Relaxed structures from a DFT study of an O vacancy near the interface of Al2O3 on cation-terminated In0.5Ga0.5As(001)

They can include metastable forms and reference structures, such as a clean host or a free molecule. Learned potentials proposed many of the starting structures, and made any amorphous part.

A periodic cell (Al58As48Ga28H2In28O97, charge +1, net moment 1 μB), relaxed in HSE06:
261
Lattice="11.849 0 0 0 11.7451 0 0.4268 0.5867 31.418" pbc="T T T"
In 0.458 0.116 0.117
Ga 9.052 3.107 0.073
In 6.529 5.634 0.086
O 7.854 10.531 0.05
Ga 2.649 3.314 0.232
In 11.387 6.633 0.25
In 6.146 11.745 0.453
Ga 8.963 9.277 0.832
Ga 2.831 9.176 0.944
As 4.376 4.744 1.507
As 7.627 1.783 1.645
As 10.243 4.706 1.623
As 1.681 1.693 1.839
As 7.539 7.479 1.771
As 1.478 7.455 1.869
As 10.531 10.774 1.887
As 4.421 10.62 2.018
In 11.887 3.239 3.121
In 5.926 3.263 3.073
Ga 9.013 0.373 3.234
Ga 3.091 6.087 3.199
Ga 8.898 6.066 3.249
In 5.997 8.97 3.31
Ga 3.016 0.361 3.403
In 0.053 9.123 3.355
As 1.685 4.636 4.638
As 7.638 10.545 4.633
As 4.474 1.809 4.721
As 10.319 1.844 4.708
As 7.522 4.625 4.683
As 4.34 7.585 4.735
As 10.293 7.566 4.696
As 1.686 10.557 4.789
In 6.047 0.256 6.141
In 0.108 6.133 6.13
Ga 8.958 9.076 6.149
In 11.899 0.321 6.167
Ga 3.045 3.224 6.165
Ga 8.931 3.23 6.186
In 5.987 6.133 6.172
Ga 3.034 9.087 6.229
As 7.602 1.733 7.646
As 1.678 1.76 7.63
As 4.4 4.676 7.643
As 10.339 4.687 7.615
As 1.661 7.606 7.647
As 7.583 7.627 7.62
As 4.436 10.561 7.633
As 10.324 10.551 7.61
Ga 3.05 0.282 9.085
Ga 8.977 0.264 9.1
In 6.007 3.213 9.106
In 11.923 3.217 9.105
Ga 3.044 6.144 9.097
Ga 8.981 6.164 9.07
In 6.002 9.085 9.118
In 11.908 9.088 9.094
As 7.62 4.704 10.545
As 1.662 10.562 10.539
As 4.413 1.744 10.562
As 10.352 1.723 10.572
As 1.662 4.709 10.56
As 4.425 7.581 10.57
As 10.345 7.596 10.569
As 7.614 10.544 10.57
In 6.054 0.312 12.022
Ga 3.036 3.236 11.988
Ga 8.995 3.238 12
Ga 8.967 9.05 12.022
Ga 3.011 9.053 11.963
In 11.946 0.265 12.067
In 6.054 6.154 12.068
In 11.946 6.159 12.079
As 4.409 10.516 13.351
As 1.664 1.826 13.479
As 7.635 1.82 13.481
As 4.427 4.661 13.475
As 10.372 4.652 13.532
As 1.675 7.656 13.543
As 10.327 10.496 13.487
As 7.66 7.596 13.569
Ga 3.089 0.282 14.743
Ga 9.004 0.303 14.877
Ga 3.073 6.132 14.92
In 6 9.15 14.881
In 5.983 3.206 14.993
Ga 9.034 6.075 15.05
In 11.824 9.012 15.047
In 11.946 3.235 15.086
As 1.626 10.708 16.203
As 4.525 1.485 16.327
As 7.476 10.767 16.295
As 4.526 7.57 16.365
As 10.382 1.608 16.477
As 7.655 4.554 16.511
As 1.79 4.713 16.475
As 10.412 7.445 16.657
Ga 2.931 9.062 17.396
Ga 8.781 9.107 17.471
Ga 3.103 2.925 17.628
In 6.434 6.448 17.785
In 0.447 0.52 17.971
Ga 8.884 2.84 17.988
O 1.577 8.001 18.153
In 6.116 0.404 18.254
In 0.525 6.203 18.271
O 7.406 8.159 18.371
O 1.653 2.135 18.58
O 7.855 1.522 18.922
O 4.367 3.34 18.956
H 9.651 3.716 19.022
O 2.872 10.027 19.079
O 8.793 10.157 19.095
O 3.42 6.023 19.521
O 4.402 0.712 19.61
Al 1.425 8.986 19.584
O 0.751 4.635 19.744
Al 7.263 9.298 19.728
O 5.781 10.26 19.662
Al 4.625 4.844 19.794
O 6.118 5.829 19.788
O 11.579 9.357 19.817
O 11.687 11.781 19.896
Al 1.204 2.977 20.057
Al 10.245 10.638 20.081
Al 4.101 10.795 20.129
O 11.854 6.977 20.452
Al 4.42 2.264 20.574
Al 8.054 1.512 20.733
O 11.53 2.507 20.828
O 6.32 2.247 20.916
O 2.358 8.329 20.942
Al 3.157 6.809 21.003
O 9.625 0.514 21.084
O 2.644 2.95 21.088
Al 0.507 5.527 21.222
O 7.253 8.216 21.176
Al 6.254 6.719 21.345
Al 11.087 8.36 21.308
O 4.792 4.05 21.394
O 9.67 9.542 21.371
O 8.619 3.12 21.513
Al 11.495 0.828 21.56
O 3.266 10.639 21.793
Al 10.354 3.286 21.931
Al 6.76 3.721 21.926
O 7.404 11.982 21.921
O 2.16 5.669 21.987
O 4.612 6.921 21.993
O 4.353 1.23 22.183
O 11.004 4.922 22.218
O 1.299 0.935 22.38
Al 3.117 4.105 22.428
O 6.982 5.472 22.384
Al 8.568 8.574 22.445
O 9.974 7.42 22.457
O 0.439 9.07 22.473
Al 2.259 9.254 22.459
Al 6.035 1.122 22.596
Al 9.053 11.542 22.76
Al 2.927 12.121 22.808
O 10.94 11.459 22.973
O 11.064 2.39 23.282
O 6.559 2.715 23.375
Al 10.314 6.035 23.451
O 1.666 3.763 23.61
O 2.975 8.112 23.642
O 8.595 10.015 23.588
O 4.214 4.766 23.722
Al 11.908 10.244 23.736
Al 1.069 2.084 23.77
Al 3.909 6.579 23.831
O 7.722 7.745 23.831
O 8.92 1.184 23.937
Al 7.25 6.075 24.079
O 1.875 10.322 24.062
O 8.982 5.316 24.331
O 6.245 0.454 24.392
O 2.842 1.257 24.369
O 11.742 6.4 24.462
Al 7.41 1.773 24.571
Al 1.202 5.144 24.697
O 5.417 6.928 24.691
Al 10.356 1.752 24.902
Al 8.265 9.029 25.03
Al 2.465 8.964 25.103
O 12.132 1.495 25.235
Al 5.094 4.481 25.215
O 6.814 4.786 25.225
O 2.645 5.976 25.226
O 11.129 9.568 25.155
O 6.561 9.562 25.573
Al 8.54 4.178 25.728
Al 11.425 7.811 25.737
O 10.244 3.404 25.81
O 9.415 7.821 25.793
Al 3.728 1.394 25.892
Al 5.493 8.188 25.938
Al 6.179 11.264 25.894
O 7.864 2.524 26.036
O 4.682 2.93 25.983
O 1.285 8.333 26.23
O 9.81 0.566 26.289
O 1.042 4.317 26.276
O 3.789 8.708 26.256
Al 10.454 10.606 26.56
O 4.646 11.769 26.572
Al 0.786 1.079 26.829
O 4.529 5.296 26.819
Al 2.616 5.088 26.971
O 11.104 6.576 27.048
O 12.176 11.188 27.026
O 2.441 1.456 27.132
Al 11.446 3.675 27.09
Al 9.341 6.683 27.122
O 6.535 7.386 27.167
O 8.645 5.091 27.268
O 7.024 12.014 27.274
Al 8.488 1.338 27.396
Al 2.595 8.059 27.6
Al 4.831 3.625 27.74
O 11.585 2.072 27.871
O 1.902 6.424 27.932
Al 5.487 6.263 28.093
O 10.81 9.471 28.089
O 3.093 3.797 28.176
Al 12.103 6.208 28.431
Al 5.403 12.095 28.386
O 4.902 2.074 28.497
O 8.634 2.721 28.528
O 6.17 4.636 28.535
O 4.101 7.41 28.504
O 8.862 7.351 28.631
Al 7.337 8.396 28.563
O 5.937 9.578 28.569
Al 0.39 10.377 28.568
Al 7.932 4.268 28.743
O 11.741 4.503 28.682
O 1.976 9.503 28.692
Al 3.077 1.936 28.781
O 9.278 12.128 28.856
O 3.701 11.878 29.171
Al 10.696 1.328 29.256
Al 10.019 8.515 29.4
O 8.445 9.527 29.354
Al 5.009 8.491 29.531
O 11.51 7.272 29.632
O 6.301 7.244 29.74
Al 8.069 11.174 29.703
O 11.825 11.707 29.702
Al 2.981 10.476 29.815
O 6.501 11.997 29.828
O 1.696 2.118 29.91
Al 0.63 3.535 30.018
O 10.888 2.654 30.542
O 8.268 4.768 30.46
H 4.099 3.244 30.661
O 4.041 9.312 30.667
O 1.484 4.648 31.047
O 10.418 8.829 31.123
O 2.109 10.797 31.295

A periodic cell (Al116As96Ga56H4In56O195, charge +2), relaxed in HSE06:
523
Lattice="11.849 11.7451 0 -11.849 11.7451 0 0.4268 0.5867 31.418" pbc="T T T"
In -5.336 5.648 0.042
O 7.798 10.476 0.025
Ga -2.788 3.113 0.082
O -3.978 10.591 0.146
In -11.344 11.829 0.117
In 0.445 11.92 0.115
Ga -2.797 14.894 0.103
In -5.315 17.379 0.103
Ga 2.671 3.3 0.249
Ga 2.614 15.139 0.212
In -0.416 18.344 0.193
In -0.47 6.623 0.288
In 6.141 11.748 0.45
In -5.721 11.789 0.477
Ga 8.957 9.269 0.82
Ga -8.92 9.149 0.887
Ga 2.81 9.216 0.943
Ga -2.884 9.275 0.861
As 4.377 4.756 1.516
As 4.382 16.506 1.513
As -1.607 4.697 1.649
As 7.633 13.518 1.645
As -1.602 16.492 1.634
As -4.216 13.55 1.665
As -4.31 7.461 1.768
As -10.152 13.415 1.845
As 1.683 13.481 1.819
As -4.31 19.224 1.782
As 1.527 19.198 1.812
As 1.488 7.47 1.868
As -1.313 10.787 1.897
As 10.526 10.771 1.866
As -7.417 10.624 2.036
As 4.409 10.646 2.024
In 0.045 3.222 3.117
In -5.922 15.02 3.083
In 0.031 15 3.123
In 5.92 15.006 3.061
Ga 3.09 6.098 3.205
Ga -2.836 12.117 3.246
Ga 9.018 12.109 3.237
Ga 3.101 17.833 3.202
Ga -2.956 6.065 3.263
In -5.836 8.961 3.302
In 5.988 8.981 3.296
Ga -2.943 17.833 3.27
In 0.076 20.854 3.298
In 0.052 9.132 3.353
Ga -8.833 12.092 3.423
Ga 3.005 12.139 3.4
As 1.687 4.629 4.633
As -4.21 10.539 4.642
As 7.637 10.538 4.633
As 1.686 16.386 4.641
As -1.53 1.84 4.71
As -4.33 4.611 4.685
As -7.507 7.597 4.736
As -1.558 7.575 4.699
As 4.34 7.601 4.736
As -7.377 13.558 4.725
As -1.534 13.602 4.712
As 4.469 13.568 4.726
As -4.32 16.376 4.691
As -1.536 19.333 4.69
As -10.17 10.534 4.786
As 1.689 10.566 4.785
In 0.107 6.13 6.118
In -5.805 12.001 6.137
In 6.042 12.003 6.13
In 0.109 17.882 6.127
In 0.048 0.311 6.157
Ga -2.919 3.224 6.193
Ga 3.045 3.225 6.173
In -5.864 6.13 6.162
In 5.988 6.142 6.166
Ga -8.816 9.082 6.24
Ga -2.89 9.078 6.162
Ga 3.032 9.097 6.234
Ga 8.965 9.081 6.153
In 0.047 12.072 6.158
Ga -2.918 14.98 6.2
Ga 3.042 14.977 6.178
As 1.675 1.749 7.626
As -1.51 4.691 7.614
As 4.401 4.685 7.642
As -4.268 7.617 7.621
As 1.66 7.601 7.641
As 7.588 7.624 7.62
As -7.416 10.567 7.636
As -1.525 10.561 7.612
As 4.437 10.569 7.636
As 10.323 10.557 7.617
As -4.249 13.472 7.649
As 1.676 13.501 7.632
As 7.598 13.467 7.648
As -1.509 16.444 7.62
As 4.4 16.43 7.65
As 1.661 19.344 7.656
In 0.073 3.212 9.095
Ga 3.042 6.146 9.102
Ga -2.871 6.16 9.078
In -5.849 9.082 9.111
In 0.057 9.086 9.085
In 6.003 9.084 9.111
Ga -8.802 12.028 9.094
Ga -2.874 12.008 9.111
Ga 3.047 12.027 9.094
Ga 8.973 12.006 9.113
In -5.845 14.959 9.099
In 0.072 14.961 9.1
In 6.004 14.955 9.1
Ga -2.871 17.909 9.084
Ga 3.042 17.888 9.114
In 0.055 20.831 9.093
As -4.231 4.693 10.548
As -10.191 10.556 10.544
As 1.659 10.552 10.541
As -4.233 16.442 10.55
As 1.659 4.7 10.559
As -1.507 7.602 10.569
As 4.423 7.586 10.571
As -4.237 10.533 10.573
As 7.611 10.533 10.578
As -7.439 13.497 10.564
As -1.5 13.474 10.576
As 4.41 13.493 10.567
As 10.35 13.473 10.576
As 1.659 16.443 10.568
As -1.509 19.348 10.578
As 4.423 19.333 10.577
Ga -2.857 3.235 12.011
Ga 3.033 3.237 11.999
Ga -2.884 9.045 12.034
Ga 3.007 9.049 11.972
Ga 8.96 9.044 12.041
In 6.046 12.05 12.019
In -5.801 12.053 12.012
Ga -2.86 14.98 12.01
Ga 3.031 14.973 12.003
Ga 3.008 20.799 11.975
In -5.796 6.15 12.063
In 0.093 6.156 12.069
In 6.049 6.152 12.065
In 0.091 12.004 12.061
In 11.94 12.008 12.064
In 0.092 17.9 12.076
As -7.444 10.521 13.358
As 4.404 10.512 13.36
As 1.661 1.817 13.482
As -1.479 4.655 13.534
As 4.424 4.666 13.483
As 1.67 7.643 13.545
As -1.525 10.497 13.495
As 10.322 10.5 13.495
As -4.221 13.552 13.482
As 1.658 13.553 13.487
As 7.63 13.552 13.483
As -1.483 16.398 13.536
As 4.426 16.406 13.478
As 1.672 19.391 13.547
As -4.189 7.582 13.575
As -4.196 19.328 13.584
Ga -8.763 12.026 14.761
Ga 3.077 12.007 14.762
Ga 3.063 6.127 14.936
In -5.851 9.145 14.872
In 5.989 9.14 14.889
Ga -2.855 12.043 14.891
Ga 8.995 12.044 14.892
Ga 3.068 17.867 14.927
In -0.029 9.003 15.044
In -5.865 14.949 14.987
In 5.983 14.946 14.986
In -0.029 20.752 15.041
In 0.096 3.233 15.078
Ga -2.814 6.067 15.064
In 0.086 14.968 15.077
Ga -2.82 17.807 15.067
As -10.242 10.708 16.213
As 1.609 10.693 16.227
As -4.386 10.76 16.304
As 7.46 10.765 16.308
As -7.317 13.233 16.334
As 4.527 13.224 16.322
As 4.506 7.572 16.384
As 4.523 19.312 16.362
As 1.778 4.702 16.487
As -1.473 13.352 16.484
As 10.383 13.358 16.479
As -4.197 16.281 16.527
As 7.651 16.285 16.517
As 1.779 16.439 16.472
As -1.439 7.444 16.67
As -1.437 19.187 16.663
Ga 2.904 9.048 17.434
Ga 2.923 20.8 17.384
Ga -3.075 9.105 17.487
Ga 8.775 9.101 17.471
Ga 3.088 14.649 17.621
Ga -8.747 14.666 17.638
In -5.416 6.447 17.78
In -5.432 18.18 17.786
In 0.439 0.528 17.988
In 0.421 12.247 17.991
Ga -2.968 14.571 18.009
Ga 8.881 14.579 17.991
O 1.557 7.983 18.196
O 1.569 19.735 18.152
In 0.504 6.187 18.286
In -5.73 12.144 18.263
In 6.096 12.146 18.264
In 0.517 17.931 18.263
O -4.445 8.151 18.388
O 7.386 8.157 18.354
O 1.654 2.133 18.597
O 1.641 13.862 18.58
O -3.986 13.244 18.941
O 7.865 13.241 18.918
O 4.359 15.063 18.944
H -2.207 3.709 19.031
O -7.491 15.088 18.972
H -2.205 15.453 19.042
O -8.976 10.019 19.074
O 2.848 10.001 19.12
O -3.06 10.146 19.117
O 8.794 10.13 19.119
O 3.4 17.738 19.502
O 3.428 6.04 19.559
Al 1.402 8.954 19.636
O 4.378 12.437 19.616
O -7.455 12.454 19.606
Al 1.424 20.736 19.569
Al -4.589 9.288 19.748
Al 7.24 9.29 19.71
O 5.757 10.246 19.68
O -6.07 10.254 19.667
O 0.741 16.364 19.749
O 0.767 4.641 19.769
Al 4.62 4.845 19.813
Al 4.62 16.571 19.776
O -5.731 17.569 19.8
O 6.101 17.57 19.779
O -0.269 21.092 19.838
O -0.283 9.351 19.884
O -0.189 11.775 19.915
O 11.686 11.774 19.916
Al 1.206 2.977 20.075
Al -1.621 10.623 20.12
Al 10.247 10.636 20.091
Al -7.748 10.792 20.122
Al 1.189 14.701 20.057
Al 4.076 10.78 20.157
O 0.006 6.98 20.492
O -0.023 18.7 20.474
Al -7.43 13.997 20.582
Al 4.409 13.997 20.561
Al 8.061 13.236 20.726
O -0.321 2.504 20.83
Al -3.802 13.225 20.756
O -0.33 14.236 20.833
O -5.534 13.967 20.921
O 6.319 13.96 20.895
O 2.337 20.057 20.929
Al 3.166 6.82 21.044
O 2.336 8.327 21.006
Al 3.142 18.537 20.973
O 2.646 2.943 21.107
O -2.236 12.237 21.125
O 9.629 12.243 21.104
O 2.635 14.677 21.081
O -4.612 8.202 21.191
O 7.271 8.206 21.151
Al 0.498 17.25 21.226
Al 0.52 5.529 21.252
Al -5.601 6.703 21.343
Al -0.751 20.1 21.32
Al 6.263 6.712 21.354
Al -0.786 8.347 21.361
O -2.214 9.532 21.412
O -7.05 15.785 21.409
O 4.793 15.77 21.372
O -2.159 21.31 21.415
O -3.241 14.847 21.522
O 8.624 14.841 21.5
Al -0.38 12.558 21.596
Al 11.484 12.582 21.588
O -8.59 10.628 21.779
O 3.24 10.637 21.835
Al -1.493 3.287 21.941
O -4.46 11.943 21.937
O 7.401 11.956 21.913
Al -1.509 15.003 21.929
Al -5.101 15.443 21.926
Al 6.762 15.436 21.898
O 2.177 5.665 22.021
O 4.629 6.936 22.026
O 2.156 17.409 21.99
O 4.594 18.655 21.97
O -0.827 4.908 22.238
O -7.499 12.956 22.184
O 4.348 12.975 22.178
O -0.859 16.644 22.235
O 6.985 17.178 22.349
Al 3.126 4.096 22.448
O -10.557 12.654 22.387
O 1.279 12.669 22.388
Al 3.118 15.821 22.418
O -4.854 17.194 22.383
Al -3.277 20.315 22.416
Al 2.26 20.993 22.435
O -1.907 7.386 22.479
Al -3.311 8.544 22.486
Al 2.214 9.259 22.52
O -1.874 19.174 22.483
O 0.443 20.788 22.504
O 0.394 9.04 22.559
Al -5.819 12.846 22.617
Al 6.031 12.856 22.574
Al -2.819 11.492 22.802
Al 9.037 11.514 22.758
Al -8.924 12.106 22.808
Al 2.916 12.145 22.809
O -0.931 11.437 23.02
O 10.919 11.434 23.02
O -0.782 2.336 23.268
O -0.816 14.093 23.278
O 6.58 14.436 23.345
O -5.291 14.451 23.377
Al -1.518 17.775 23.442
Al -1.52 6.021 23.489
O 1.674 3.735 23.628
O 8.529 10.002 23.614
O 1.637 15.487 23.587
O 2.999 19.885 23.626
O 4.221 4.777 23.735
O 7.639 7.715 23.733
O 2.962 8.118 23.693
O -3.25 9.956 23.654
O 4.187 16.496 23.692
Al 0.064 21.974 23.745
Al 1.087 2.052 23.785
O -4.199 7.675 23.833
Al -0.005 10.218 23.832
Al 1.041 13.808 23.779
Al 3.865 18.305 23.761
Al 3.894 6.584 23.862
O 8.908 12.886 23.947
Al -4.501 5.967 24.033
O -2.968 12.895 23.965
O 1.88 22.098 24.044
O 1.82 10.309 24.124
Al -4.621 17.796 24.073
O -2.839 5.157 24.257
O -5.641 12.214 24.394
O 6.222 12.195 24.375
O -9.01 13.005 24.367
O 2.817 13.042 24.362
O -2.849 17.202 24.424
O -0.053 18.16 24.421
O -0.065 6.355 24.459
Al -4.469 13.52 24.604
Al 7.398 13.504 24.557
Al 1.22 5.106 24.724
Al 1.228 16.849 24.674
O 5.326 18.524 24.724
O 5.386 6.932 24.754
Al 7.924 8.993 24.906
Al 10.365 13.412 24.879
Al -1.526 13.454 24.921
Al -3.617 8.945 25.084
Al 2.579 20.8 25.074
O 0.28 1.407 25.23
Al 2.42 8.96 25.152
Al -6.768 16.259 25.246
Al 5.076 16.446 25.238
O -5.035 16.524 25.217
O 6.842 16.513 25.237
O 2.644 17.714 25.205
O -0.723 21.216 25.173
O 2.652 5.946 25.268
O -0.801 9.56 25.254
O 0.256 13.247 25.252
O -5.433 9.544 25.374
O 6.371 9.596 25.547
O -2.353 7.572 25.565
Al -3.29 4.114 25.731
Al -0.441 7.76 25.724
Al -0.13 19.537 25.656
O -1.597 3.3 25.813
O -1.614 15.164 25.776
Al -3.301 15.956 25.754
Al -6.365 8.143 25.86
Al -5.705 11.22 25.868
Al 6.071 11.313 25.892
Al -8.099 13.148 25.885
Al 3.684 13.276 25.89
Al 5.394 8.17 26.033
O 7.879 14.202 26.038
O -3.98 14.304 26.042
O -7.161 14.693 25.989
O 4.628 14.823 25.972
O -2.979 20.027 26.156
O 1.411 20.152 26.198
O 3.846 20.507 26.23
O 1.044 4.272 26.298
O 1.247 8.303 26.258
O 3.724 8.723 26.33
O 9.791 12.08 26.263
O -2.071 12.285 26.315
O 1.012 16.124 26.279
O -7.231 11.754 26.549
O 4.593 11.896 26.58
Al -1.18 22.296 26.595
O -3.229 9.726 26.679
Al -1.541 10.527 26.696
Al 0.828 1.077 26.837
Al 0.747 12.818 26.848
O 4.527 5.3 26.864
O 4.534 17.157 26.892
O -0.842 18.542 26.941
Al 2.609 5.075 27.016
Al 2.624 16.9 26.978
Al -0.414 3.638 27.103
O -0.72 6.543 27.062
Al -2.481 6.655 27.062
O -5.25 7.48 27.09
O 0.272 11.199 27.073
O -9.384 13.239 27.127
O 2.393 13.282 27.129
Al -0.425 15.428 27.067
Al -2.633 18.599 27.102
O 0.46 22.902 27.051
O 6.47 7.37 27.219
O -4.864 12.076 27.218
O -3.134 5.047 27.257
O 7.003 11.977 27.259
O -3.19 16.925 27.252
Al 8.489 13.023 27.395
Al -3.377 13.095 27.395
Al 2.693 19.865 27.606
Al 2.538 8.06 27.658
Al 4.832 15.467 27.733
Al -6.993 15.365 27.755
O -0.287 2.014 27.855
O -0.284 13.857 27.875
O 1.878 18.258 27.884
O 1.88 6.406 27.98
Al -4.198 8.875 28.024
Al 5.613 18.109 28.143
O -1.014 21.268 28.105
O 3.118 3.794 28.215
Al 5.454 6.253 28.168
O -1.013 9.481 28.215
O 3.076 15.617 28.176
Al 0.202 18.04 28.322
O -5.786 9.725 28.431
Al -6.4 12.077 28.37
Al 5.365 12.189 28.389
Al 0.228 6.171 28.467
O -2.979 7.495 28.462
O -6.914 13.811 28.494
O 4.878 13.903 28.488
O 8.677 14.435 28.502
O -3.14 14.521 28.491
O 6.236 16.399 28.48
O 4.182 19.301 28.46
O 4.062 7.412 28.559
Al 7.326 8.376 28.568
O 5.935 9.562 28.581
Al 0.375 10.433 28.627
O -0.154 16.337 28.621
O -5.653 16.381 28.552
Al 0.443 22.131 28.639
O -0.099 4.453 28.693
O 1.961 9.534 28.728
Al 7.971 15.989 28.728
Al -3.872 16.063 28.738
O -3.001 19.053 28.731
O 2.016 21.253 28.708
Al -8.737 13.674 28.787
Al 3.045 13.775 28.768
O 9.263 12.11 28.861
O -2.601 12.165 28.881
O -8.117 11.885 29.149
O 3.678 11.947 29.167
O 8.452 9.544 29.268
Al 10.669 13.073 29.275
Al -1.2 13.151 29.258
Al -6.617 8.58 29.449
Al -1.841 20.272 29.402
Al -1.852 8.496 29.453
O -3.384 9.559 29.484
Al 4.993 8.502 29.557
O -0.333 19.069 29.576
O -0.417 7.184 29.685
Al 8.025 11.162 29.68
O -0.051 11.794 29.731
O -0.036 23.454 29.727
O -5.626 7.138 29.755
O 6.271 7.24 29.777
Al -8.78 10.464 29.795
Al 2.985 10.53 29.817
Al -3.745 11.205 29.806
O 6.482 12.04 29.81
O 1.711 2.091 29.903
O -5.322 12.022 29.853
O 1.674 13.961 29.904
Al 0.646 3.507 30.039
Al 0.595 15.37 29.985
O -3.552 4.753 30.443
O -0.978 14.484 30.534
O -3.578 16.528 30.473
O -0.956 2.643 30.555
O -7.627 9.383 30.612
H 4.06 15.086 30.63
O 4.048 9.374 30.676
H -7.726 14.958 30.69
O 1.442 16.489 31.026
O 1.501 4.618 31.066
O -1.43 20.575 31.113
O -1.411 8.816 31.175
O -9.686 10.761 31.261
O 2.102 10.851 31.293
